Relaxed structures from a DFT study of MoOBr adsorbed on Si-terminated hexagonal MoSi2(10-11)

They can include metastable forms and reference structures, such as a clean host or a free molecule. Learned potentials proposed many of the starting structures, and made any amorphous part.

A slab (BrMo19OSi42), relaxed in rev-vdW-DF2 with the first 27 atoms held:
63
Lattice="10.3614 0 0 -1.1248 10.3002 0 0 0 22.5" pbc="T T F"
Si 4.466 0.665 6
Si 9.451 2.389 6.018
Si 7.545 4.098 6
Si 2.169 5.822 6.018
Si 0.262 7.532 6
Si 5.248 9.255 6.018
Si 1.502 1.751 6.596
Si 4.58 5.184 6.596
Si 7.659 8.617 6.596
Si 7.383 1.099 7.139
Mo 5.476 2.832 7.148
Si 0.1 4.532 7.139
Mo 8.555 6.265 7.148
Si 3.179 7.965 7.139
Mo 1.273 9.699 7.148
Mo 9.818 0.487 7.717
Mo 2.536 3.92 7.717
Mo 5.614 7.354 7.717
Si 3.408 1.566 8.296
Mo 8.417 3.292 8.287
Si 6.487 4.999 8.296
Mo 1.134 6.726 8.287
Si -0.796 8.433 8.296
Mo 4.213 10.159 8.287
Si 0.491 2.657 8.839
Si 3.57 6.09 8.839
Si 6.649 9.524 8.839
Si 1.391 0.369 9.368
Si 6.358 2.09 9.417
Si 4.464 3.808 9.38
Si 9.442 5.555 9.442
Si 7.538 7.237 9.385
Si 2.163 8.964 9.425
Si 8.751 1.478 10.1
Si 1.478 4.925 10.084
Si 4.578 8.348 10.08
Mo 2.315 2.562 10.5
Mo 5.461 5.987 10.499
Mo 8.503 9.413 10.48
Si 4.259 0.829 10.575
Si 7.322 4.227 10.556
Si 0.073 7.696 10.582
Mo 6.707 0.2 11.179
Mo 9.777 3.633 11.18
Mo 2.532 7.057 11.17
Mo 5.227 3.026 11.63
Mo 1.059 9.901 11.598
Mo 8.372 6.536 11.697
Si 0.318 1.249 11.813
Si 6.462 8.169 11.83
Si 3.277 4.665 11.875
Si 3.472 9.316 12.24
Si 7.641 2.417 12.341
Si 0.532 6.097 12.417
Si 8.783 0.089 12.84
Si 3.191 1.691 12.835
Si 4.565 6.938 12.839
Si 9.375 8.684 12.836
Si 1.468 3.419 12.943
Si 5.89 5.001 12.926
Mo 9.311 4.576 13.441
O 7.492 5.423 13.359
Br 9.75 4.117 15.817

A slab (BrMo19OSi42), relaxed in rev-vdW-DF2 with the first 27 atoms held:
63
Lattice="10.3614 0 0 -1.1248 10.3002 0 0 0 22.5" pbc="T T F"
Si 4.466 0.665 6
Si 9.451 2.389 6.018
Si 7.545 4.098 6
Si 2.169 5.822 6.018
Si 0.262 7.532 6
Si 5.248 9.255 6.018
Si 1.502 1.751 6.596
Si 4.58 5.184 6.596
Si 7.659 8.617 6.596
Si 7.383 1.099 7.139
Mo 5.476 2.832 7.148
Si 0.1 4.532 7.139
Mo 8.555 6.265 7.148
Si 3.179 7.965 7.139
Mo 1.273 9.699 7.148
Mo 9.818 0.487 7.717
Mo 2.536 3.92 7.717
Mo 5.614 7.354 7.717
Si 3.408 1.566 8.296
Mo 8.417 3.292 8.287
Si 6.487 4.999 8.296
Mo 1.134 6.726 8.287
Si -0.796 8.433 8.296
Mo 4.213 10.159 8.287
Si 0.491 2.657 8.839
Si 3.57 6.09 8.839
Si 6.649 9.524 8.839
Si 1.391 0.371 9.37
Si 6.353 2.084 9.421
Si 4.458 3.807 9.383
Si 9.446 5.557 9.441
Si 7.542 7.232 9.388
Si 2.168 8.976 9.428
Si 8.764 1.45 10.067
Si 1.48 4.921 10.082
Si 4.587 8.356 10.078
Mo 2.296 2.56 10.518
Si 7.3 4.227 10.538
Mo 5.457 5.99 10.504
Mo 8.512 9.397 10.476
Si 4.261 0.838 10.593
Si 0.086 7.69 10.567
Mo 6.721 0.189 11.202
Mo 9.729 3.638 11.205
Mo 2.548 7.064 11.152
Mo 5.223 3.039 11.621
Mo 1.065 9.909 11.603
Mo 8.402 6.513 11.693
Si 0.296 1.248 11.831
Si 6.472 8.139 11.812
Si 3.275 4.669 11.868
Si 7.588 2.374 12.32
Si 3.473 9.326 12.253
Si 0.613 6.201 12.459
Si 8.799 0.021 12.826
Si 9.396 8.662 12.82
Si 3.183 1.721 12.866
Si 5.952 5.01 12.931
Si 4.57 6.922 12.853
Si 1.445 3.455 13.021
Mo 9.435 4.586 13.375
O 7.532 5.449 13.378
Br 8.291 2.725 14.816

A slab (BrMo19OSi42), relaxed in rev-vdW-DF2 with the first 27 atoms held:
63
Lattice="10.3614 0 0 -1.1248 10.3002 0 0 0 22.5" pbc="T T F"
Si 4.466 0.665 6
Si 9.451 2.389 6.018
Si 7.545 4.098 6
Si 2.169 5.822 6.018
Si 0.262 7.532 6
Si 5.248 9.255 6.018
Si 1.502 1.751 6.596
Si 4.58 5.184 6.596
Si 7.659 8.617 6.596
Si 7.383 1.099 7.139
Mo 5.476 2.832 7.148
Si 0.1 4.532 7.139
Mo 8.555 6.265 7.148
Si 3.179 7.965 7.139
Mo 1.273 9.699 7.148
Mo 9.818 0.487 7.717
Mo 2.536 3.92 7.717
Mo 5.614 7.354 7.717
Si 3.408 1.566 8.296
Mo 8.417 3.292 8.287
Si 6.487 4.999 8.296
Mo 1.134 6.726 8.287
Si -0.796 8.433 8.296
Mo 4.213 10.159 8.287
Si 0.491 2.657 8.839
Si 3.57 6.09 8.839
Si 6.649 9.524 8.839
Si 1.392 0.374 9.383
Si 6.372 2.079 9.415
Si 4.472 3.79 9.393
Si 9.427 5.543 9.407
Si 7.534 7.239 9.379
Si 2.163 8.995 9.411
Si 8.771 1.458 10.048
Si 1.433 4.912 10.024
Si 4.563 8.318 10.066
Mo 2.371 2.58 10.497
Mo 8.511 9.419 10.481
Si 4.288 0.817 10.604
Si 7.352 4.223 10.579
Mo 5.392 5.911 10.609
Si 0.071 7.708 10.567
Mo 9.773 3.615 11.125
Mo 2.461 7.117 11.086
Mo 6.728 0.126 11.177
Mo 8.393 6.489 11.592
Mo 1.062 9.941 11.633
Mo 5.302 3.003 11.657
Si 3.257 4.79 11.726
Si 0.224 1.244 11.848
Si 6.445 8.071 11.86
Si 7.726 2.3 12.208
Si 0.429 5.824 12.227
Si 3.474 9.215 12.235
Si 1.332 3.475 12.848
Si 9.405 8.596 12.833
Si 2.84 1.663 12.945
Si 6.737 5.304 12.935
Si 4.397 6.84 12.92
Si 7.64 10.255 12.868
O 4.295 2.369 13.433
Mo 4.652 4.501 13.694
Br 4.182 4.274 16.079

A slab (BrMo19OSi42), relaxed in rev-vdW-DF2 with the first 27 atoms held:
63
Lattice="10.3614 0 0 -1.1248 10.3002 0 0 0 22.5" pbc="T T F"
Si 4.466 0.665 6
Si 9.451 2.389 6.018
Si 7.545 4.098 6
Si 2.169 5.822 6.018
Si 0.262 7.532 6
Si 5.248 9.255 6.018
Si 1.502 1.751 6.596
Si 4.58 5.184 6.596
Si 7.659 8.617 6.596
Si 7.383 1.099 7.139
Mo 5.476 2.832 7.148
Si 0.1 4.532 7.139
Mo 8.555 6.265 7.148
Si 3.179 7.965 7.139
Mo 1.273 9.699 7.148
Mo 9.818 0.487 7.717
Mo 2.536 3.92 7.717
Mo 5.614 7.354 7.717
Si 3.408 1.566 8.296
Mo 8.417 3.292 8.287
Si 6.487 4.999 8.296
Mo 1.134 6.726 8.287
Si -0.796 8.433 8.296
Mo 4.213 10.159 8.287
Si 0.491 2.657 8.839
Si 3.57 6.09 8.839
Si 6.649 9.524 8.839
Si 1.384 0.368 9.373
Si 6.361 2.094 9.393
Si 4.475 3.816 9.376
Si 9.463 5.529 9.397
Si 7.565 7.221 9.376
Si 2.135 8.957 9.425
Si 8.774 1.475 10.058
Si 1.517 4.901 10.053
Si 4.526 8.341 10.07
Mo 2.338 2.543 10.486
Si 7.367 4.247 10.548
Mo 8.492 9.413 10.501
Si 4.243 0.799 10.553
Mo 5.49 6.009 10.557
Si 0.07 7.687 10.638
Mo 6.675 0.242 11.146
Mo 9.787 3.636 11.165
Mo 2.537 7.045 11.192
Mo 5.238 2.985 11.593
Mo 8.373 6.424 11.648
Si 6.454 8.265 11.627
Mo 1.034 9.907 11.618
Si 0.303 1.286 11.83
Si 3.333 4.644 11.855
Si 7.681 2.422 12.212
Si 0.489 5.744 12.185
Si 3.423 9.335 12.268
Si 8.68 0.089 12.82
Si 3.196 1.691 12.829
Si 1.513 3.43 12.895
Si 6.092 4.785 12.912
Si 4.346 6.959 12.934
Si -0.962 8.927 13.027
O 8.779 7.412 13.495
Mo 6.665 6.918 13.626
Br 6.804 7.318 16.033

A slab (BrMo19OSi42), relaxed in rev-vdW-DF2 with the first 27 atoms held:
63
Lattice="10.3614 0 0 -1.1248 10.3002 0 0 0 22.5" pbc="T T F"
Si 4.466 0.665 6
Si 9.451 2.389 6.018
Si 7.545 4.098 6
Si 2.169 5.822 6.018
Si 0.262 7.532 6
Si 5.248 9.255 6.018
Si 1.502 1.751 6.596
Si 4.58 5.184 6.596
Si 7.659 8.617 6.596
Si 7.383 1.099 7.139
Mo 5.476 2.832 7.148
Si 0.1 4.532 7.139
Mo 8.555 6.265 7.148
Si 3.179 7.965 7.139
Mo 1.273 9.699 7.148
Mo 9.818 0.487 7.717
Mo 2.536 3.92 7.717
Mo 5.614 7.354 7.717
Si 3.408 1.566 8.296
Mo 8.417 3.292 8.287
Si 6.487 4.999 8.296
Mo 1.134 6.726 8.287
Si -0.796 8.433 8.296
Mo 4.213 10.159 8.287
Si 0.491 2.657 8.839
Si 3.57 6.09 8.839
Si 6.649 9.524 8.839
Si 1.384 0.376 9.39
Si 6.377 2.097 9.423
Si 4.473 3.796 9.371
Si 9.443 5.543 9.428
Si 7.548 7.237 9.368
Si 2.15 8.976 9.416
Si 8.776 1.464 10.063
Si 1.47 4.911 10.069
Si 4.558 8.336 10.068
Si 4.311 0.801 10.536
Mo 2.34 2.551 10.548
Mo 5.4 5.98 10.517
Mo 8.511 9.411 10.466
Si 7.37 4.27 10.564
Si 0.074 7.684 10.6
Mo 2.497 7.065 11.103
Mo 6.731 0.158 11.189
Mo 9.771 3.599 11.171
Mo 5.3 3.016 11.595
Mo 8.341 6.501 11.609
Mo 1.068 9.917 11.633
Si 0.284 1.234 11.816
Si 3.423 4.695 11.791
Si 6.453 8.105 11.812
Si 7.687 2.398 12.219
Si 3.495 9.208 12.238
Si 0.36 5.868 12.344
Si 3.49 1.562 12.735
Si 1.37 3.578 12.721
Si 6.421 5.123 12.795
Si 9.395 8.583 12.821
Si 7.649 10.25 12.827
Si 4.397 6.797 12.885
Mo 2.278 5.689 13.832
O 1.852 3.848 14.313
Br 1.83 7.577 15.336
